Relaxed structures: Fm-3m ZrN(100) on P212121 BaGeO3(001)

10 cells of ZrN(100) on 4 of BaGeO3(001), with [001] along [100]; the film is strained by +0.3% and −0.4% in the plane and +0.3% along its normal. The learned potential PET-MAD placed the film on the substrate, for up to three pairs of terminations. DFT then relaxed up to 6 Å on each side of the interface, with the rest of the substrate held and the rest of the film rigid, and the same atoms of each slab alone.

The interface (24 Ba, 24 Ge, 60 N, 72 O and 60 Zr atoms), relaxed in r2SCAN+rVV10:
240
Lattice="4.5937 0 0 0 22.8002 0 0 0 44.8" pbc="T T F"
O 1.079 5.239 6.846
O 1.079 10.939 6.846
O 1.079 16.639 6.846
O 1.079 22.339 6.846
Ba 3.303 1.008 7.249
Ba 3.303 6.708 7.249
Ba 3.303 12.408 7.249
Ba 3.303 18.108 7.249
O 1.075 2.298 7.777
O 1.075 7.998 7.777
O 1.075 13.698 7.777
O 1.075 19.398 7.777
Ge 0.784 3.985 7.961
Ge 0.784 9.685 7.961
Ge 0.784 15.385 7.961
Ge 0.784 21.085 7.961
O 3.581 4.011 8.3
O 3.581 9.711 8.3
O 3.581 15.411 8.3
O 3.581 21.111 8.3
O 1.282 4.425 9.661
O 1.282 10.125 9.661
O 1.282 15.825 9.661
O 1.282 21.525 9.661
Ge 3.059 4.561 9.929
Ge 3.059 10.261 9.929
Ge 3.059 15.961 9.929
Ge 3.059 21.661 9.929
O 3.354 0.567 10.013
O 3.354 6.267 10.013
O 3.354 11.968 10.013
O 3.354 17.668 10.013
Ba 0.997 1.797 10.734
Ba 0.997 7.497 10.734
Ba 0.997 13.197 10.734
Ba 0.997 18.897 10.734
O 3.405 3.496 11.233
O 3.405 9.196 11.233
O 3.405 14.896 11.233
O 3.405 20.596 11.233
O 1.17 0.644 13.107
O 1.17 6.344 13.107
O 1.17 12.044 13.107
O 1.17 17.744 13.107
Ba 3.554 4.665 13.584
Ba 3.554 10.365 13.584
Ba 3.554 16.065 13.584
Ba 3.554 21.765 13.584
O 1.196 3.449 14.238
O 1.196 9.149 14.238
O 1.196 14.849 14.238
O 1.196 20.549 14.238
Ge 1.488 1.754 14.387
Ge 1.488 7.454 14.387
Ge 1.488 13.154 14.387
Ge 1.488 18.854 14.387
O 3.272 1.648 14.705
O 3.272 7.348 14.705
O 3.272 13.048 14.705
O 3.272 18.748 14.705
O 0.975 1.202 16.029
O 0.975 6.902 16.029
O 0.975 12.602 16.029
O 0.975 18.302 16.029
Ge 3.785 1.097 16.347
Ge 3.785 6.797 16.347
Ge 3.785 12.497 16.347
Ge 3.785 18.197 16.347
O 3.493 5.101 16.495
O 3.493 10.802 16.495
O 3.493 16.502 16.495
O 3.493 22.202 16.495
Ba 1.257 3.885 17.15
Ba 1.257 9.585 17.15
Ba 1.257 15.285 17.15
Ba 1.257 20.985 17.15
O 3.467 2.206 17.626
O 3.467 7.906 17.626
O 3.467 13.606 17.626
O 3.467 19.306 17.626
O 0.449 4.81 19.585
O 1.146 10.578 19.553
O 1.179 16.415 19.568
O 1.355 22.16 19.75
Ba 3.543 1.021 19.921
Ba 3.267 6.709 19.919
Ba 3.419 12.304 19.897
Ba 3.431 18.034 19.959
O 1.216 13.523 20.496
O 1.436 2.332 20.738
O 1.172 19.366 20.744
O 1.045 7.791 20.787
Ge 0.906 15.195 20.756
Ge 0.808 9.509 20.852
Ge 0.832 3.937 21.032
O 3.73 15.138 21.115
Ge 1.033 21.065 21.062
O 3.621 9.557 21.168
O 3.936 21.503 21.577
O 1.907 5.106 21.937
O 4.103 3.425 22.21
O 1.45 15.649 22.428
O 1.35 10.076 22.479
O 3.409 11.979 22.626
Ge 3.13 10.287 22.75
Ge 3.242 15.765 22.735
O 3.572 17.445 22.652
O 1.62 21.339 22.8
Ge 2.982 4.391 23.224
Ba 1.161 1.246 23.28
Ge 3.372 21.398 23.31
Ba 1.061 13.08 23.373
Ba 1.25 18.55 23.406
Ba 1.026 7.37 23.507
O 3.535 0.205 24.015
O 3.569 14.675 24.032
O 3.603 5.792 24.056
O 3.568 9.328 24.105
O 3.651 19.881 24.104
O 1.893 3.433 24.167
N 1.389 0.945 26.263
Zr 1.441 3.281 26.328
Zr 3.71 10.018 26.313
N 3.709 12.314 26.303
N 1.377 14.605 26.319
Zr 3.672 14.635 26.307
N 3.679 16.919 26.335
N 1.375 19.19 26.293
Zr 3.684 0.901 26.364
N 3.756 3.245 26.382
N 1.422 5.549 26.36
Zr 3.724 5.546 26.374
N 3.739 7.779 26.443
N 1.412 10.048 26.361
Zr 3.669 19.233 26.367
Zr 1.382 16.872 26.517
Zr 1.38 21.468 26.518
N 3.677 21.472 26.484
Zr 1.439 7.799 26.625
Zr 1.41 12.313 26.553
N 3.699 0.949 28.58
N 1.422 3.231 28.587
N 3.716 5.508 28.603
N 3.708 10.066 28.578
N 3.69 14.623 28.579
N 1.393 16.901 28.639
N 3.686 19.19 28.595
N 1.393 21.482 28.642
Zr 1.401 0.985 28.659
Zr 3.723 3.225 28.675
Zr 1.417 5.475 28.694
N 1.422 7.773 28.712
Zr 3.721 7.79 28.722
Zr 1.409 10.073 28.709
N 1.407 12.343 28.662
Zr 3.704 12.343 28.684
Zr 1.392 14.618 28.681
Zr 3.689 16.906 28.688
Zr 1.389 19.178 28.676
Zr 3.689 21.473 28.721
N 1.405 0.946 30.945
Zr 3.702 0.946 30.945
Zr 1.405 3.226 30.945
N 3.702 3.226 30.945
N 1.405 5.506 30.945
Zr 3.702 5.506 30.945
Zr 1.405 7.786 30.945
N 3.702 7.786 30.945
N 1.405 10.066 30.945
Zr 3.702 10.066 30.945
Zr 1.405 12.346 30.945
N 3.702 12.346 30.945
N 1.405 14.627 30.945
Zr 3.702 14.627 30.945
Zr 1.405 16.907 30.945
N 3.702 16.907 30.945
N 1.405 19.186 30.945
Zr 3.702 19.186 30.945
Zr 1.405 21.466 30.945
N 3.702 21.466 30.945
Zr 1.405 0.946 33.241
N 3.702 0.946 33.241
N 1.405 3.226 33.241
Zr 3.702 3.226 33.241
Zr 1.405 5.506 33.241
N 3.702 5.506 33.241
N 1.405 7.786 33.241
Zr 3.702 7.786 33.241
Zr 1.405 10.066 33.241
N 3.702 10.066 33.241
N 1.405 12.346 33.241
Zr 3.702 12.346 33.241
Zr 1.405 14.627 33.241
N 3.702 14.627 33.241
N 1.405 16.907 33.241
Zr 3.702 16.907 33.241
Zr 1.405 19.186 33.241
N 3.702 19.186 33.241
N 1.405 21.466 33.241
Zr 3.702 21.466 33.241
Zr 3.701 0.945 35.518
Zr 1.404 3.225 35.518
Zr 3.701 5.505 35.518
Zr 1.404 7.785 35.518
Zr 3.701 10.065 35.518
Zr 1.404 12.345 35.518
Zr 3.701 14.625 35.518
Zr 1.404 16.905 35.518
Zr 3.701 19.185 35.518
Zr 1.404 21.465 35.518
N 1.405 0.945 35.55
N 3.702 3.225 35.55
N 1.405 5.505 35.55
N 3.702 7.785 35.55
N 1.405 10.065 35.55
N 3.702 12.345 35.55
N 1.405 14.625 35.55
N 3.702 16.905 35.55
N 1.405 19.185 35.55
N 3.702 21.465 35.55
Zr 1.405 0.946 37.703
Zr 3.702 3.226 37.703
Zr 1.405 5.506 37.703
Zr 3.702 7.786 37.703
Zr 1.405 10.066 37.703
Zr 3.702 12.346 37.703
Zr 1.405 14.626 37.703
Zr 3.702 16.906 37.703
Zr 1.405 19.186 37.703
Zr 3.702 21.466 37.703
N 3.702 0.946 37.906
N 1.405 3.226 37.906
N 3.702 5.506 37.906
N 1.405 7.786 37.906
N 3.702 10.066 37.906
N 1.405 12.346 37.906
N 3.702 14.626 37.906
N 1.405 16.906 37.906
N 3.702 19.186 37.906
N 1.405 21.466 37.906

The strained slab of Fm-3m ZrN(100) alone (60 N and 60 Zr atoms), relaxed in r2SCAN+rVV10:
120
Lattice="4.5937 0 0 0 22.8002 0 0 0 25.6" pbc="T T F"
N 1.416 0.951 7.034
N 3.713 3.231 7.034
N 1.416 5.511 7.034
N 3.713 7.791 7.034
N 1.416 10.071 7.034
N 3.713 12.351 7.034
N 1.416 14.631 7.034
N 3.713 16.911 7.034
N 1.416 19.191 7.034
N 3.713 21.471 7.034
Zr 3.713 0.951 7.201
Zr 1.416 3.231 7.201
Zr 3.713 5.511 7.201
Zr 1.416 7.791 7.201
Zr 3.713 10.071 7.201
Zr 1.416 12.351 7.201
Zr 3.713 14.631 7.201
Zr 1.416 16.911 7.201
Zr 3.713 19.191 7.201
Zr 1.416 21.471 7.201
N 3.713 0.951 9.346
N 1.416 3.231 9.346
N 3.713 5.511 9.346
N 1.416 7.791 9.346
N 3.713 10.071 9.346
N 1.416 12.351 9.346
N 3.713 14.631 9.346
N 1.416 16.911 9.346
N 3.713 19.191 9.346
N 1.416 21.471 9.346
Zr 1.416 0.951 9.405
Zr 3.713 3.231 9.405
Zr 1.416 5.511 9.405
Zr 3.713 7.791 9.405
Zr 1.416 10.071 9.405
Zr 3.713 12.351 9.405
Zr 1.416 14.631 9.405
Zr 3.713 16.911 9.405
Zr 1.416 19.191 9.405
Zr 3.713 21.471 9.405
N 1.416 0.951 11.652
Zr 3.713 0.951 11.652
Zr 1.416 3.231 11.652
N 3.713 3.231 11.652
N 1.416 5.511 11.652
Zr 3.713 5.511 11.652
Zr 1.416 7.791 11.652
N 3.713 7.791 11.652
N 1.416 10.071 11.652
Zr 3.713 10.071 11.652
Zr 1.416 12.351 11.652
N 3.713 12.351 11.652
N 1.416 14.631 11.652
Zr 3.713 14.631 11.652
Zr 1.416 16.911 11.652
N 3.713 16.911 11.652
N 1.416 19.191 11.652
Zr 3.713 19.191 11.652
Zr 1.416 21.471 11.652
N 3.713 21.471 11.652
Zr 1.416 0.951 13.948
N 3.713 0.951 13.948
N 1.416 3.231 13.948
Zr 3.713 3.231 13.948
Zr 1.416 5.511 13.948
N 3.713 5.511 13.948
N 1.416 7.791 13.948
Zr 3.713 7.791 13.948
Zr 1.416 10.071 13.948
N 3.713 10.071 13.948
N 1.416 12.351 13.948
Zr 3.713 12.351 13.948
Zr 1.416 14.631 13.948
N 3.713 14.631 13.948
N 1.416 16.911 13.948
Zr 3.713 16.911 13.948
Zr 1.416 19.191 13.948
N 3.713 19.191 13.948
N 1.416 21.471 13.948
Zr 3.713 21.471 13.948
Zr 3.712 0.95 16.225
Zr 1.415 3.23 16.225
Zr 3.712 5.51 16.225
Zr 1.415 7.79 16.225
Zr 3.712 10.07 16.225
Zr 1.415 12.35 16.225
Zr 3.712 14.63 16.225
Zr 1.415 16.91 16.225
Zr 3.712 19.19 16.225
Zr 1.415 21.47 16.225
N 1.416 0.949 16.257
N 3.713 3.229 16.257
N 1.416 5.509 16.257
N 3.713 7.789 16.257
N 1.416 10.069 16.257
N 3.713 12.349 16.257
N 1.416 14.629 16.257
N 3.713 16.909 16.257
N 1.416 19.189 16.257
N 3.713 21.469 16.257
Zr 1.416 0.95 18.41
Zr 3.713 3.23 18.41
Zr 1.416 5.51 18.41
Zr 3.713 7.79 18.41
Zr 1.416 10.07 18.41
Zr 3.713 12.35 18.41
Zr 1.416 14.63 18.41
Zr 3.713 16.91 18.41
Zr 1.416 19.19 18.41
Zr 3.713 21.47 18.41
N 3.713 0.95 18.613
N 1.417 3.23 18.613
N 3.713 5.51 18.613
N 1.417 7.79 18.613
N 3.713 10.07 18.613
N 1.417 12.35 18.613
N 3.713 14.63 18.613
N 1.417 16.91 18.613
N 3.713 19.19 18.613
N 1.417 21.47 18.613
